Relaxed structures: P21/m Zn3Mo2O9(001) on I41/a SrWO4(112)

1 cell of Zn3Mo2O9(001) on 1 of SrWO4(112), with [010] along [11-1]; the film is strained by −0.6% and −1.0% in the plane and +0.8% along its normal. The learned potential PET-MAD placed the film on the substrate, for up to three pairs of terminations. DFT then relaxed up to 6 Å on each side of the interface, with the rest of the substrate held and the rest of the film rigid, and the same atoms of each slab alone.

The interface (12 Mo, 102 O, 12 Sr, 12 W and 18 Zn atoms), relaxed in r2SCAN+rVV10:
156
Lattice="7.0481 0 0 0 7.6455 0 0 0 56" pbc="T T F"
O 0.412 5.952 7.58
O 4.269 6.237 8.456
O 2.086 0.454 8.668
O 4.717 1.527 8.892
W 3.707 0.066 9.252
Sr 3.834 3.918 9.333
W 0.207 5.671 9.26
Sr 0.127 1.768 9.375
O 6.275 4.153 9.405
O 1.817 5.256 9.955
O 6.576 7.141 10.082
O 2.302 2.357 10.732
O 3.682 7.384 11.028
O 6.411 2.35 11.672
O 4.212 4.211 11.798
O 6.829 5.242 12.247
W 2.287 1.934 12.468
W 5.805 3.809 12.499
Sr 2.279 5.761 12.457
Sr 5.789 7.618 12.479
O 1.265 0.487 12.69
O 3.897 1.601 13.164
O 1.638 3.361 13.323
O 4.396 6.084 13.95
O 5.758 3.473 14.246
O 1.468 6.196 14.874
O 6.26 0.35 15.023
O 1.848 1.449 15.462
W 0.828 0 15.704
Sr 4.352 1.911 15.704
Sr 0.828 3.823 15.704
W 4.352 5.734 15.704
O 3.332 4.285 15.946
O 5.968 5.384 16.385
O 3.711 7.183 16.534
O 6.47 2.261 17.162
O 0.783 7.295 17.458
O 3.542 2.373 18.085
O 1.285 4.173 18.234
O 3.922 5.272 18.674
Sr 2.901 0 18.916
W 6.425 1.911 18.916
W 2.901 3.823 18.916
Sr 6.425 5.734 18.916
O 5.405 0.462 19.158
O 0.994 1.561 19.597
O 5.785 3.361 19.746
O 1.495 6.084 20.374
O 2.857 3.473 20.669
O 5.601 6.183 21.282
O 3.367 0.383 21.457
O 5.989 1.458 21.876
W 4.985 0 22.108
Sr 1.453 1.907 22.131
W 1.443 5.737 22.125
Sr 4.966 3.825 22.15
O 0.43 4.286 22.381
O 3.061 5.407 22.801
O 0.779 7.182 22.928
O 3.511 2.361 23.734
O 4.923 7.317 23.855
O 0.624 2.348 24.445
O 5.478 4.271 24.661
O 1.032 5.304 25.107
W 0.042 3.823 25.28
Sr 3.522 5.775 25.332
Sr 6.987 7.632 25.326
O 2.474 0.413 25.454
W 3.415 1.924 25.451
O 5.107 1.653 25.992
O 2.714 3.418 26.228
O 6.958 3.401 26.994
O 5.388 6.453 26.962
O 0.569 0.558 27.648
O 2.697 6.112 27.784
O 3.247 1.349 27.884
Zn 5.588 2.185 27.881
Zn 2.665 4.123 28.068
O 4.694 3.948 28.324
Mo 2.097 0.094 28.372
Mo 5.594 5.553 28.493
O 0.219 5.403 28.767
O 5.574 1.258 29.527
O 1.959 3.627 29.73
O 4.981 6.215 30.026
O 1.901 0.157 30.111
Mo 5.395 1.409 31.278
Mo 1.806 4.231 31.387
O 5.358 3.14 31.564
Zn 5.307 5.089 31.643
O 0.352 5.197 31.739
O 3.193 5.212 31.872
O 3.942 0.662 31.975
Zn 1.848 0.83 31.953
O 6.792 0.654 32.074
O 1.807 2.767 32.34
O 5.339 5.831 33.459
Zn 0.052 6.593 33.509
Zn 3.574 6.582 33.511
O 1.816 7.347 33.562
O 5.344 2.762 34.682
Zn 5.341 4.678 35.042
O 0.378 4.988 35.003
O 3.255 4.979 34.998
O 6.778 0.348 35.175
O 3.898 0.351 35.174
Zn 1.816 0.618 35.292
O 1.807 2.549 35.467
Mo 5.339 1.282 35.627
Mo 1.815 4.274 35.765
O 5.336 4.815 36.984
O 1.815 0.01 37.153
O 5.335 1.661 37.345
O 1.82 4.509 37.507
Mo 5.34 5.042 38.726
Mo 1.814 0.391 38.87
O 5.345 6.766 39.029
Zn 5.34 1.052 39.208
O 0.374 1.323 39.324
O 3.261 1.311 39.327
Zn 1.818 4.638 39.449
O 3.9 4.335 39.491
O 6.779 4.332 39.489
O 1.807 6.557 39.815
O 5.339 1.975 40.933
Zn 0.052 2.737 40.984
Zn 3.574 2.726 40.986
O 1.816 3.491 41.037
O 5.344 6.551 42.156
Zn 5.341 0.823 42.517
O 0.378 1.132 42.477
O 3.255 1.123 42.472
O 3.898 4.141 42.649
O 6.778 4.137 42.65
Zn 1.816 4.408 42.767
O 1.807 6.339 42.942
Mo 5.339 5.072 43.102
Mo 1.815 0.418 43.24
O 5.333 1.032 44.45
O 1.816 3.713 44.595
O 5.336 5.478 44.807
O 1.82 0.654 44.974
Mo 5.34 1.251 46.186
Mo 1.813 4.122 46.301
O 5.352 2.963 46.54
Zn 5.339 4.888 46.691
O 0.38 5.081 46.724
O 3.253 5.068 46.732
O 3.904 0.524 46.933
O 6.775 0.512 46.923
Zn 1.814 0.744 46.944
O 1.804 2.657 47.261
O 5.338 5.923 48.337
Zn 0.053 6.533 48.263
Zn 3.576 6.534 48.264
O 1.815 7.12 48.419

The strained slab of P21/m Zn3Mo2O9(001) alone (12 Mo, 54 O and 18 Zn atoms), relaxed in r2SCAN+rVV10:
84
Lattice="7.0481 0 0 0 7.6455 0 0 0 34.56" pbc="T T F"
O 5.341 6.733 6.671
O 3.822 4.33 7.036
O 6.859 4.329 7.038
O 0.307 1.278 7.056
O 3.326 1.278 7.053
Zn 5.341 0.928 7.223
O 1.817 6.51 7.315
Zn 1.817 4.59 7.384
Mo 5.34 5.165 7.477
Mo 1.817 0.582 7.708
O 5.339 1.101 9.122
O 1.818 3.831 9.156
O 5.339 5.447 9.216
O 1.819 0.704 9.465
Mo 5.342 1.351 10.849
Mo 1.815 4.258 10.863
O 5.345 3.076 11.14
Zn 5.342 5.01 11.124
O 0.395 5.244 11.263
O 3.24 5.238 11.267
Zn 1.819 0.841 11.415
O 6.777 0.575 11.549
O 3.908 0.579 11.553
O 1.81 2.769 11.794
O 5.342 5.833 12.913
Zn 0.055 6.594 12.964
Zn 3.577 6.583 12.965
O 1.819 7.348 13.017
O 5.347 2.763 14.136
Zn 5.344 4.68 14.497
O 0.381 4.989 14.457
O 3.258 4.981 14.452
O 6.78 0.349 14.63
O 3.901 0.353 14.629
Zn 1.819 0.62 14.747
O 1.81 2.551 14.922
Mo 5.342 1.284 15.081
Mo 1.818 4.275 15.22
O 5.339 4.816 16.438
O 1.818 0.011 16.607
O 5.338 1.663 16.799
O 1.823 4.511 16.961
Mo 5.343 5.044 18.181
Mo 1.817 0.392 18.325
O 5.348 6.767 18.483
Zn 5.343 1.054 18.663
O 0.377 1.325 18.779
O 3.264 1.313 18.781
O 3.903 4.337 18.945
O 6.782 4.334 18.944
Zn 1.821 4.64 18.903
O 1.81 6.558 19.269
O 5.342 1.977 20.388
Zn 0.055 2.739 20.438
Zn 3.577 2.727 20.44
O 1.819 3.492 20.491
O 5.347 6.553 21.611
O 0.381 1.134 21.932
O 3.258 1.125 21.927
Zn 5.344 0.824 21.971
O 3.901 4.143 22.103
O 6.78 4.139 22.104
Zn 1.819 4.41 22.221
O 1.81 6.34 22.396
Mo 5.342 5.074 22.556
Mo 1.818 0.42 22.694
O 5.336 1.033 23.904
O 1.819 3.714 24.049
O 5.339 5.479 24.262
O 1.823 0.656 24.428
Mo 5.343 1.253 25.641
Mo 1.816 4.124 25.756
O 5.354 2.965 25.995
Zn 5.342 4.89 26.145
O 0.383 5.083 26.178
O 3.256 5.07 26.186
O 3.907 0.526 26.388
O 6.778 0.514 26.378
Zn 1.817 0.746 26.399
O 1.807 2.659 26.715
Zn 0.056 6.534 27.718
Zn 3.579 6.535 27.718
O 5.341 5.925 27.791
O 1.818 7.122 27.874

The interface (12 Mo, 102 O, 12 Sr, 12 W and 18 Zn atoms), relaxed in r2SCAN+rVV10:
156
Lattice="7.0481 0 0 0 7.6455 0 0 0 56" pbc="T T F"
O 0.412 5.952 6.763
O 4.269 6.237 7.639
O 2.086 0.454 7.851
O 4.717 1.527 8.075
W 3.707 0.066 8.435
W 0.207 5.671 8.443
Sr 3.834 3.918 8.516
Sr 0.127 1.768 8.558
O 6.275 4.153 8.588
O 1.817 5.256 9.138
O 6.576 7.141 9.265
O 2.302 2.357 9.915
O 3.682 7.384 10.211
O 6.411 2.35 10.855
O 4.212 4.211 10.981
O 6.829 5.242 11.43
Sr 2.279 5.761 11.64
W 2.287 1.934 11.651
W 5.805 3.809 11.682
Sr 5.789 7.618 11.662
O 1.265 0.487 11.873
O 3.897 1.601 12.347
O 1.638 3.361 12.506
O 4.396 6.084 13.133
O 5.758 3.473 13.429
O 1.468 6.196 14.057
O 6.26 0.35 14.206
O 1.848 1.449 14.645
W 0.828 0 14.887
Sr 4.352 1.911 14.887
Sr 0.828 3.823 14.887
W 4.352 5.734 14.887
O 3.332 4.285 15.129
O 5.968 5.384 15.568
O 3.711 7.183 15.717
O 6.47 2.261 16.345
O 0.783 7.295 16.641
O 3.542 2.373 17.268
O 1.285 4.173 17.417
O 3.922 5.272 17.857
Sr 2.901 0 18.099
W 6.425 1.911 18.099
W 2.901 3.823 18.099
Sr 6.425 5.734 18.099
O 5.405 0.462 18.341
O 0.994 1.561 18.78
O 5.785 3.361 18.929
O 1.495 6.084 19.557
O 2.857 3.473 19.852
O 5.608 6.197 20.484
O 3.346 0.335 20.637
O 5.988 1.433 21.12
Sr 1.456 1.939 21.335
W 1.45 5.73 21.3
W 4.957 7.631 21.325
Sr 4.986 3.815 21.364
O 0.422 4.299 21.556
O 3.05 5.352 21.996
O 0.835 7.18 22.139
O 3.536 2.289 22.761
O 4.91 7.236 23.064
O 0.616 2.45 23.786
O 5.447 4.304 24.036
Sr 0.015 0.113 24.421
W 3.529 1.89 24.522
O 0.94 5.316 24.461
Sr 3.39 5.67 24.511
W 7.025 3.837 24.727
O 2.547 0.41 24.8
O 5.178 1.609 25.095
O 2.872 3.282 25.391
O 6.95 3.585 26.488
O 0.151 0.221 26.816
O 3.85 5.614 26.92
Zn 0.12 3.905 28.391
Mo 3.674 4.723 28.396
O 2.203 3.72 28.542
Mo 0.132 7.563 28.504
O 5.073 3.666 28.686
O 0.118 5.83 28.68
O 1.649 0.632 29.184
O 5.661 0.631 29.176
Zn 3.663 0.213 29.498
O 3.625 5.969 29.672
O 0.15 3.267 30.311
Zn 1.889 2.507 30.403
Zn 5.443 2.507 30.445
O 3.656 1.797 30.583
O 0.149 6.4 31.624
Zn 0.148 4.456 31.922
O 2.234 4.15 31.963
O 5.101 4.152 31.96
O 5.764 1.207 32.148
O 1.56 1.215 32.159
Zn 3.655 0.925 32.313
O 3.665 6.637 32.455
Mo 0.142 0.241 32.573
Mo 3.666 4.895 32.711
O 0.139 4.354 33.929
O 3.666 1.514 34.098
O 0.138 7.508 34.291
O 3.671 4.66 34.453
Mo 0.143 4.127 35.672
Mo 3.665 1.133 35.816
O 0.148 2.403 35.974
Zn 0.143 0.472 36.154
O 2.225 0.2 36.27
O 5.112 0.212 36.272
Zn 3.669 4.531 36.394
O 1.582 4.837 36.435
O 5.751 4.834 36.436
O 3.658 2.612 36.76
Zn 1.903 6.432 37.929
Zn 5.425 6.443 37.931
O 0.142 7.194 37.879
O 3.667 5.678 37.982
O 0.147 2.618 39.102
O 2.229 0.391 39.423
O 5.106 0.4 39.418
Zn 0.144 0.701 39.463
O 1.58 5.032 39.595
O 5.748 5.028 39.594
Zn 3.667 4.761 39.712
O 3.658 2.83 39.888
Mo 0.142 4.097 40.047
Mo 3.666 1.105 40.185
O 0.139 0.565 41.404
O 3.666 5.37 41.573
O 0.138 3.718 41.765
O 3.671 0.87 41.927
Mo 0.143 0.337 43.146
Mo 3.665 4.989 43.291
O 0.148 6.259 43.449
Zn 0.142 4.314 43.58
O 2.243 4.028 43.719
O 5.093 4.037 43.725
Zn 3.666 0.768 43.858
O 1.569 1.072 43.903
O 5.763 1.067 43.904
O 3.658 6.485 44.232
O 0.141 3.418 45.298
O 3.666 1.904 45.449
Zn 1.916 2.706 45.497
Zn 5.409 2.717 45.498
Zn 0.14 4.878 46.547
O 0.138 6.742 46.584
O 2.153 4.467 46.799
O 5.177 4.468 46.798
Zn 3.667 0.878 47.084
O 1.671 1.464 47.249
O 5.657 1.469 47.252
Mo 0.139 0.549 47.614
Mo 3.664 5.025 47.645
O 3.665 6.802 47.815
O 0.138 0.069 49.226
O 3.663 4.318 49.175

The strained slab of P21/m Zn3Mo2O9(001) alone (12 Mo, 54 O and 18 Zn atoms), relaxed in r2SCAN+rVV10:
84
Lattice="7.0481 0 0 0 7.6455 0 0 0 35.84" pbc="T T F"
O 3.669 5.163 6.62
O 0.146 0.873 6.688
O 0.145 6.055 8.055
Mo 0.145 0.186 8.225
Mo 3.669 4.671 8.228
O 2.143 3.744 8.596
O 5.195 3.745 8.596
Zn 0.145 4.324 8.756
O 1.647 0.753 9.077
O 5.69 0.754 9.076
Zn 3.669 0.335 9.341
O 3.668 6.12 9.265
Zn 1.89 2.512 10.359
Zn 5.448 2.514 10.359
O 0.146 3.322 10.403
O 3.669 1.813 10.558
O 0.146 6.392 11.618
O 5.092 4.152 11.947
O 2.245 4.152 11.952
Zn 0.145 4.462 11.993
O 1.566 1.206 12.136
O 5.775 1.208 12.134
Zn 3.671 0.925 12.283
O 3.67 6.629 12.389
Mo 0.146 0.24 12.566
Mo 3.67 4.894 12.704
O 0.143 4.353 13.922
O 3.67 1.513 14.091
O 0.142 7.507 14.284
O 3.675 4.658 14.446
Mo 0.147 4.125 15.665
Mo 3.669 1.132 15.809
O 0.152 2.402 15.967
Zn 0.147 0.47 16.147
O 2.229 0.199 16.263
O 5.117 0.211 16.265
Zn 3.673 4.529 16.387
O 1.586 4.835 16.428
O 5.755 4.832 16.429
O 3.663 2.611 16.753
Zn 1.907 6.431 17.922
Zn 5.429 6.442 17.924
O 0.146 7.192 17.872
O 3.671 5.677 17.975
O 0.151 2.616 19.095
O 2.233 0.39 19.416
O 5.11 0.399 19.411
Zn 0.148 0.7 19.456
O 1.585 5.03 19.588
O 5.753 5.027 19.587
Zn 3.671 4.76 19.705
O 3.662 2.829 19.881
Mo 0.146 4.096 20.04
Mo 3.67 1.104 20.178
O 0.143 0.563 21.397
O 3.67 5.368 21.566
O 0.142 3.717 21.758
O 3.675 0.869 21.92
Mo 0.147 0.336 23.14
Mo 3.669 4.987 23.284
O 0.152 6.258 23.442
Zn 0.146 4.312 23.573
O 2.247 4.026 23.712
O 5.097 4.036 23.718
Zn 3.67 0.767 23.851
O 1.573 1.07 23.896
O 5.768 1.066 23.897
O 3.662 6.483 24.225
O 0.145 3.417 25.291
O 3.67 1.903 25.442
Zn 1.92 2.705 25.49
Zn 5.413 2.716 25.491
Zn 0.145 4.877 26.54
O 0.143 6.741 26.577
O 2.158 4.465 26.792
O 5.181 4.466 26.791
Zn 3.671 0.877 27.077
O 1.675 1.463 27.242
O 5.662 1.467 27.245
Mo 0.143 0.547 27.607
Mo 3.668 5.024 27.639
O 3.669 6.801 27.808
O 0.142 0.067 29.219
O 3.668 4.317 29.168

The interface (12 Mo, 102 O, 12 Sr, 12 W and 18 Zn atoms), relaxed in r2SCAN+rVV10:
156
Lattice="7.0481 0 0 0 7.6455 0 0 0 56" pbc="T T F"
O 0.412 5.952 7.357
O 4.269 6.237 8.233
O 2.086 0.454 8.445
O 4.717 1.527 8.669
W 3.707 0.066 9.03
W 0.207 5.671 9.037
Sr 3.834 3.918 9.11
Sr 0.127 1.768 9.152
O 6.275 4.153 9.182
O 1.817 5.256 9.732
O 6.576 7.141 9.859
O 2.302 2.357 10.509
O 3.682 7.384 10.806
O 6.411 2.35 11.449
O 4.212 4.211 11.575
O 6.829 5.242 12.024
W 2.287 1.934 12.245
Sr 2.279 5.761 12.234
W 5.805 3.809 12.276
Sr 5.789 7.618 12.257
O 1.265 0.487 12.467
O 3.897 1.601 12.941
O 1.638 3.361 13.1
O 4.396 6.084 13.727
O 5.758 3.473 14.023
O 1.468 6.196 14.651
O 6.26 0.35 14.8
O 1.848 1.449 15.239
W 0.828 0 15.481
Sr 4.352 1.911 15.481
Sr 0.828 3.823 15.481
W 4.352 5.734 15.481
O 3.332 4.285 15.723
O 5.968 5.384 16.163
O 3.711 7.183 16.311
O 6.47 2.261 16.939
O 0.783 7.295 17.235
O 3.542 2.373 17.863
O 1.285 4.173 18.011
O 3.922 5.272 18.451
Sr 2.901 0 18.693
W 6.425 1.911 18.693
W 2.901 3.823 18.693
Sr 6.425 5.734 18.693
O 5.405 0.462 18.935
O 0.994 1.561 19.374
O 5.785 3.361 19.523
O 1.495 6.084 20.151
O 2.857 3.473 20.446
O 5.619 6.205 21.092
O 3.353 0.339 21.223
O 5.988 1.433 21.721
Sr 1.459 1.946 21.922
Sr 4.984 3.798 21.946
W 1.452 5.753 21.899
W 4.955 7.634 21.93
O 0.43 4.316 22.172
O 3.066 5.363 22.555
O 0.855 7.217 22.727
O 3.549 2.175 23.408
O 4.907 7.243 23.673
O 0.706 2.435 24.36
O 5.494 4.293 24.461
Sr 7.045 0.185 25.028
O 1.021 5.434 24.978
Sr 3.484 5.609 25.047
W 3.467 1.859 25.181
W 0.053 3.923 25.174
O 2.455 0.402 25.617
O 5.067 1.496 25.823
O 2.889 3.333 25.949
O 6.89 3.706 26.877
O 3.791 6.212 27.411
O 0.182 7.55 27.501
Zn 2.034 7.008 27.56
Zn 5.504 6.873 27.805
O 3.869 3.089 28.64
Zn 3.698 4.987 28.934
O 1.657 5.302 28.872
O 2.325 0.718 29.061
O 5.797 5.309 29.079
Zn 0.24 0.941 29.18
O 5.194 0.634 29.254
Mo 3.765 1.638 29.589
O 0.241 2.812 29.569
Mo 0.246 4.558 29.678
O 3.711 5.095 30.892
O 0.267 0.295 31.061
O 3.685 2.064 31.282
O 0.326 4.898 31.39
Mo 3.756 5.349 32.624
Mo 0.23 0.698 32.768
O 3.762 7.073 32.926
Zn 3.757 1.359 33.106
O 1.678 1.618 33.224
O 5.839 1.631 33.222
Zn 0.234 4.946 33.346
O 2.316 4.643 33.388
O 5.195 4.639 33.387
O 0.224 6.864 33.712
O 3.755 2.282 34.831
Zn 1.991 3.033 34.883
Zn 5.516 3.044 34.881
O 0.233 3.798 34.934
O 3.76 6.859 36.054
Zn 3.757 1.13 36.414
O 1.671 1.43 36.37
O 5.843 1.439 36.375
O 2.314 4.448 36.546
O 5.194 4.445 36.547
Zn 0.232 4.715 36.664
O 0.224 6.646 36.839
Mo 3.755 5.379 36.999
Mo 0.231 0.725 37.137
O 3.753 1.266 38.356
O 0.232 4.107 38.525
O 3.752 5.758 38.717
O 0.236 0.961 38.879
Mo 3.756 1.494 40.098
Mo 0.23 4.487 40.242
O 3.762 3.217 40.4
Zn 3.757 5.149 40.58
O 1.678 5.408 40.699
O 5.839 5.42 40.696
Zn 0.234 1.09 40.821
O 2.316 0.787 40.863
O 5.195 0.784 40.861
O 0.224 3.008 41.186
O 3.755 6.072 42.305
Zn 1.991 6.823 42.357
Zn 5.516 6.834 42.356
O 0.233 7.588 42.409
O 3.76 3.003 43.528
O 1.671 5.194 43.771
O 5.842 5.199 43.774
Zn 3.756 4.933 43.913
O 2.329 0.541 44.051
O 5.182 0.538 44.055
Zn 0.232 0.769 44.197
O 0.227 2.704 44.158
Mo 3.756 1.513 44.458
Mo 0.231 4.424 44.467
O 3.753 5.09 45.868
O 0.233 0.327 46.1
O 3.754 1.938 46.165
O 0.234 4.646 46.196
Mo 3.754 5.191 47.628
Mo 0.233 0.609 47.839
Zn 3.755 1.176 47.934
O 3.759 6.903 48.044
Zn 0.229 4.84 48.093
O 1.754 1.436 48.283
O 5.76 1.44 48.278
O 2.241 4.494 48.273
O 5.267 4.492 48.27
O 0.227 6.681 48.637

The strained slab of P21/m Zn3Mo2O9(001) alone (12 Mo, 54 O and 18 Zn atoms), relaxed in r2SCAN+rVV10:
84
Lattice="7.0481 0 0 0 7.6455 0 0 0 34.56" pbc="T T F"
O 3.754 6.281 6.672
Zn 1.99 6.873 6.846
Zn 5.518 6.873 6.846
O 0.23 7.496 6.752
O 3.755 3.106 7.833
Zn 3.755 5.025 8.158
O 1.661 5.25 8.175
O 5.848 5.252 8.177
O 2.325 0.677 8.373
O 5.184 0.677 8.373
Zn 0.231 0.863 8.412
O 0.229 2.792 8.581
Mo 3.755 1.643 8.798
Mo 0.23 4.508 8.92
O 3.757 5.092 10.126
O 0.232 0.289 10.298
O 3.755 2.048 10.505
O 0.232 4.751 10.653
Mo 3.758 5.344 11.862
Mo 0.232 0.692 12.006
O 3.764 7.067 12.164
Zn 3.759 1.354 12.343
O 1.68 1.613 12.462
O 5.841 1.625 12.46
O 2.318 4.637 12.626
O 5.197 4.634 12.625
Zn 0.236 4.94 12.584
O 0.226 6.858 12.95
O 3.757 2.277 14.068
Zn 1.993 3.027 14.121
Zn 5.518 3.039 14.119
O 0.235 3.792 14.172
O 3.762 6.853 15.292
O 1.673 1.425 15.608
O 5.845 1.434 15.613
Zn 3.759 1.124 15.652
O 2.316 4.443 15.784
O 5.196 4.439 15.785
Zn 0.234 4.71 15.902
O 0.226 6.641 16.077
Mo 3.757 5.373 16.237
Mo 0.234 0.72 16.375
O 3.755 1.261 17.594
O 0.234 4.101 17.763
O 3.754 5.753 17.955
O 0.238 0.955 18.117
Mo 3.758 1.488 19.336
Mo 0.232 4.482 19.48
O 3.764 3.212 19.638
Zn 3.759 5.143 19.818
O 1.68 5.403 19.937
O 5.841 5.415 19.934
O 2.318 0.781 20.101
O 5.197 0.778 20.099
Zn 0.236 1.084 20.058
O 0.226 3.003 20.424
O 3.757 6.067 21.543
Zn 1.993 6.817 21.595
Zn 5.518 6.828 21.594
O 0.235 7.582 21.646
O 3.762 2.997 22.766
O 1.673 5.188 23.009
O 5.844 5.194 23.012
Zn 3.759 4.927 23.151
O 2.331 0.536 23.289
O 5.184 0.533 23.293
Zn 0.234 0.764 23.435
O 0.229 2.698 23.396
Mo 3.758 1.508 23.696
Mo 0.233 4.419 23.705
O 3.755 5.084 25.106
O 0.235 0.322 25.338
O 3.756 1.933 25.403
O 0.235 4.641 25.434
Mo 3.756 5.185 26.866
Mo 0.234 0.603 27.077
Zn 3.757 1.171 27.172
Zn 0.231 4.835 27.331
O 3.761 6.897 27.282
O 1.756 1.431 27.521
O 5.762 1.435 27.516
O 2.243 4.489 27.511
O 5.269 4.486 27.508
O 0.229 6.676 27.875
